Relaxed structures: F-43m GaSb(110) on P63/mmc K3Bi(0001)

5 cells of GaSb(110) on 4 of K3Bi(0001), with [001] along [11-20]; the film is strained by +0.3% and −1.7% in the plane and +0.3% along its normal. The learned potential PET-MAD placed the film on the substrate, for up to three pairs of terminations. DFT then relaxed up to 6 Å on each side of the interface, with the rest of the substrate held and the rest of the film rigid, and the same atoms of each slab alone.

The interface (20 Bi, 55 Ga, 60 K and 55 Sb atoms), relaxed in r2SCAN+rVV10:
190
Lattice="6.1286 0 0 0 21.23 0 0 0 64" pbc="T T F"
K 0.005 3.541 6.961
K 3.07 8.849 6.961
K 0.005 14.156 6.961
K 3.07 19.464 6.961
Bi 3.071 1.774 8.728
Bi 0.007 7.082 8.728
Bi 3.071 12.389 8.728
Bi 0.007 17.697 8.728
K 0.007 0.003 8.801
K 3.071 5.31 8.801
K 0.007 10.618 8.801
K 3.071 15.925 8.801
K 6.125 3.537 10.608
K 3.061 8.845 10.608
K 6.125 14.152 10.608
K 3.061 19.46 10.608
K 3.064 1.769 12.412
K 0 7.077 12.412
K 3.064 12.384 12.412
K 0 17.692 12.412
K 0 0 14.227
Bi 0 3.538 14.227
K 3.064 5.308 14.227
Bi 3.064 8.846 14.227
K 0 10.615 14.227
Bi 0 14.153 14.227
K 3.064 15.923 14.227
Bi 3.064 19.461 14.227
K 3.064 1.769 16.042
K 0 7.077 16.042
K 3.064 12.384 16.042
K 0 17.692 16.042
K 0 3.538 17.84
K 3.064 8.846 17.84
K 0 14.153 17.84
K 3.064 19.461 17.84
K 0 0 19.655
Bi 3.064 1.769 19.655
K 3.064 5.308 19.655
Bi 0 7.077 19.655
K 0 10.615 19.655
Bi 3.064 12.384 19.655
K 3.064 15.923 19.655
Bi 0 17.692 19.655
K 0 3.538 21.47
K 3.064 8.846 21.47
K 0 14.153 21.47
K 3.064 19.461 21.47
K 3.064 1.769 23.268
K 0 7.077 23.268
K 3.064 12.384 23.268
K 0 17.692 23.268
K 0 0 25.083
Bi 0 3.538 25.083
K 3.064 5.308 25.083
Bi 3.064 8.846 25.083
K 0 10.615 25.083
Bi 0 14.153 25.083
K 3.064 15.923 25.083
Bi 3.064 19.461 25.083
K 3.064 1.769 26.898
K 0 7.077 26.898
K 3.064 12.384 26.898
K 0 17.692 26.898
K 3.138 19.451 28.679
K 0.075 3.651 28.822
K 0.02 14 28.844
K 3.034 8.862 28.901
K 3.389 15.847 30.4
Bi 0.279 17.634 30.434
Bi 0.141 7.068 30.463
Bi 3.196 1.699 30.562
Bi 2.674 12.31 30.593
K 0.058 21.116 30.585
K 3.316 5.297 31.23
K 5.634 10.794 31.388
K 2.989 19.432 32.378
K 0.481 2.852 32.584
K 2.016 8.922 32.807
K 1.053 14.836 32.893
Sb 4.924 0.371 34.693
Sb 4.782 13.114 34.678
Sb 4.971 17.343 34.69
Sb 4.835 4.679 34.79
Sb 4.944 8.903 34.775
Ga 3.572 2.478 35.427
Ga 3.59 6.804 35.551
Ga 3.595 11.003 35.559
Ga 3.71 15.28 35.661
Ga 3.85 19.458 35.766
Ga 6.108 13.164 37.037
Ga 0.043 0.345 37.079
Ga 0.062 4.62 37.106
Ga 0.066 17.386 37.107
Sb 1.617 2.478 37.173
Sb 1.607 6.773 37.226
Ga 0.051 8.908 37.16
Sb 1.589 11.047 37.208
Sb 1.617 15.246 37.212
Sb 1.671 19.489 37.206
Sb 4.713 0.382 39.315
Sb 4.709 4.623 39.319
Sb 4.68 8.889 39.34
Sb 4.713 13.13 39.313
Sb 4.71 17.369 39.321
Ga 3.146 2.5 39.357
Ga 3.159 6.747 39.383
Ga 3.139 11.027 39.369
Ga 3.151 15.244 39.378
Ga 3.158 19.491 39.391
Ga 0.065 0.388 41.517
Sb 1.613 2.51 41.517
Ga 0.065 4.634 41.517
Sb 1.613 6.756 41.517
Ga 0.065 8.88 41.517
Sb 1.613 11.002 41.517
Ga 0.065 13.126 41.517
Sb 1.613 15.248 41.517
Ga 0.065 17.372 41.517
Sb 1.613 19.494 41.517
Sb 4.678 0.387 43.683
Ga 3.129 2.511 43.684
Sb 4.678 4.633 43.683
Ga 3.129 6.757 43.684
Sb 4.678 8.879 43.683
Ga 3.129 11.003 43.684
Sb 4.678 13.125 43.683
Ga 3.129 15.249 43.684
Sb 4.678 17.371 43.683
Ga 3.129 19.495 43.684
Ga 0.065 0.388 45.85
Sb 1.613 2.51 45.85
Ga 0.065 4.634 45.85
Sb 1.613 6.756 45.85
Ga 0.065 8.88 45.85
Sb 1.613 11.002 45.85
Ga 0.065 13.126 45.85
Sb 1.613 15.248 45.85
Ga 0.065 17.372 45.85
Sb 1.613 19.494 45.85
Sb 4.678 0.387 48.016
Ga 3.129 2.511 48.016
Sb 4.678 4.633 48.016
Ga 3.129 6.757 48.016
Sb 4.678 8.879 48.016
Ga 3.129 11.003 48.016
Sb 4.678 13.125 48.016
Ga 3.129 15.249 48.016
Sb 4.678 17.371 48.016
Ga 3.129 19.495 48.016
Ga 0.065 0.388 50.182
Sb 1.613 2.51 50.182
Ga 0.065 4.634 50.182
Sb 1.613 6.756 50.182
Ga 0.065 8.88 50.182
Sb 1.613 11.002 50.182
Ga 0.065 13.126 50.182
Sb 1.613 15.248 50.182
Ga 0.065 17.372 50.182
Sb 1.613 19.494 50.182
Ga 3.143 2.517 52.331
Ga 3.143 6.763 52.331
Ga 3.143 11.009 52.331
Ga 3.143 15.255 52.331
Ga 3.143 19.501 52.331
Sb 4.702 0.394 52.369
Sb 4.702 4.64 52.369
Sb 4.702 8.886 52.369
Sb 4.702 13.132 52.369
Sb 4.702 17.378 52.369
Sb 1.597 2.522 54.476
Sb 1.597 6.768 54.476
Sb 1.597 11.014 54.476
Sb 1.597 15.26 54.476
Sb 1.597 19.506 54.476
Ga 0.034 0.401 54.612
Ga 0.034 4.647 54.612
Ga 0.034 8.893 54.612
Ga 0.034 13.139 54.612
Ga 0.034 17.385 54.612
Ga 3.588 2.518 56.165
Ga 3.588 6.764 56.165
Ga 3.588 11.01 56.165
Ga 3.588 15.256 56.165
Ga 3.588 19.502 56.165
Sb 4.885 0.395 56.955
Sb 4.885 4.641 56.955
Sb 4.885 8.887 56.955
Sb 4.885 13.133 56.955
Sb 4.885 17.379 56.955

The strained slab of F-43m GaSb(110) alone (55 Ga and 55 Sb atoms), relaxed in r2SCAN+rVV10:
110
Lattice="6.1286 0 0 0 21.23 0 0 0 35.84" pbc="T T F"
Sb 4.949 0.379 6.82
Sb 4.951 4.625 6.819
Sb 4.951 8.87 6.818
Sb 4.951 13.115 6.819
Sb 4.949 17.362 6.821
Ga 3.647 2.503 7.6
Ga 3.647 6.748 7.599
Ga 3.647 10.992 7.599
Ga 3.647 15.238 7.6
Ga 3.646 19.486 7.6
Ga 0.09 0.381 9.17
Ga 0.091 4.627 9.17
Ga 0.091 8.873 9.169
Ga 0.091 13.118 9.17
Ga 0.091 17.364 9.17
Sb 1.654 2.504 9.29
Sb 1.655 6.75 9.289
Sb 1.655 10.995 9.289
Sb 1.655 15.241 9.29
Sb 1.654 19.488 9.29
Sb 4.757 0.378 11.401
Ga 3.202 2.502 11.444
Sb 4.758 4.625 11.4
Ga 3.203 6.748 11.444
Sb 4.758 8.87 11.4
Ga 3.202 10.993 11.444
Sb 4.758 13.116 11.4
Ga 3.203 15.239 11.444
Sb 4.758 17.362 11.401
Ga 3.202 19.485 11.444
Ga 0.125 0.375 13.589
Sb 1.674 2.497 13.589
Ga 0.125 4.621 13.589
Sb 1.674 6.743 13.589
Ga 0.125 8.867 13.589
Sb 1.674 10.989 13.589
Ga 0.125 13.113 13.589
Sb 1.674 15.235 13.589
Ga 0.125 17.359 13.589
Sb 1.674 19.481 13.589
Sb 4.738 0.374 15.755
Ga 3.189 2.498 15.755
Sb 4.738 4.62 15.755
Ga 3.189 6.744 15.755
Sb 4.738 8.866 15.755
Ga 3.189 10.99 15.755
Sb 4.738 13.112 15.755
Ga 3.189 15.236 15.755
Sb 4.738 17.358 15.755
Ga 3.189 19.482 15.755
Ga 0.125 0.375 17.921
Sb 1.674 2.497 17.921
Ga 0.125 4.621 17.921
Sb 1.674 6.743 17.921
Ga 0.125 8.867 17.921
Sb 1.674 10.989 17.921
Ga 0.125 13.113 17.921
Sb 1.674 15.235 17.921
Ga 0.125 17.359 17.921
Sb 1.674 19.481 17.921
Sb 4.738 0.374 20.088
Ga 3.189 2.498 20.088
Sb 4.738 4.62 20.088
Ga 3.189 6.744 20.088
Sb 4.738 8.866 20.088
Ga 3.189 10.99 20.088
Sb 4.738 13.112 20.088
Ga 3.189 15.236 20.088
Sb 4.738 17.358 20.088
Ga 3.189 19.482 20.088
Ga 0.125 0.375 22.254
Sb 1.674 2.497 22.254
Ga 0.125 4.621 22.254
Sb 1.674 6.743 22.254
Ga 0.125 8.867 22.254
Sb 1.674 10.989 22.254
Ga 0.125 13.113 22.254
Sb 1.674 15.235 22.254
Ga 0.125 17.359 22.254
Sb 1.674 19.481 22.254
Sb 4.762 0.38 24.441
Ga 3.203 2.504 24.403
Sb 4.762 4.626 24.441
Ga 3.203 6.75 24.403
Sb 4.762 8.872 24.441
Ga 3.203 10.996 24.403
Sb 4.762 13.118 24.441
Ga 3.203 15.242 24.403
Sb 4.762 17.364 24.441
Ga 3.203 19.488 24.403
Sb 1.657 2.509 26.548
Sb 1.657 6.755 26.548
Sb 1.657 11.001 26.548
Sb 1.657 15.247 26.548
Sb 1.657 19.493 26.548
Ga 0.094 0.387 26.684
Ga 0.094 4.633 26.684
Ga 0.094 8.879 26.684
Ga 0.094 13.125 26.684
Ga 0.094 17.371 26.684
Ga 3.648 2.505 28.236
Ga 3.648 6.751 28.236
Ga 3.648 10.997 28.236
Ga 3.648 15.243 28.236
Ga 3.648 19.489 28.236
Sb 4.945 0.382 29.026
Sb 4.945 4.628 29.026
Sb 4.945 8.874 29.026
Sb 4.945 13.12 29.026
Sb 4.945 17.366 29.026
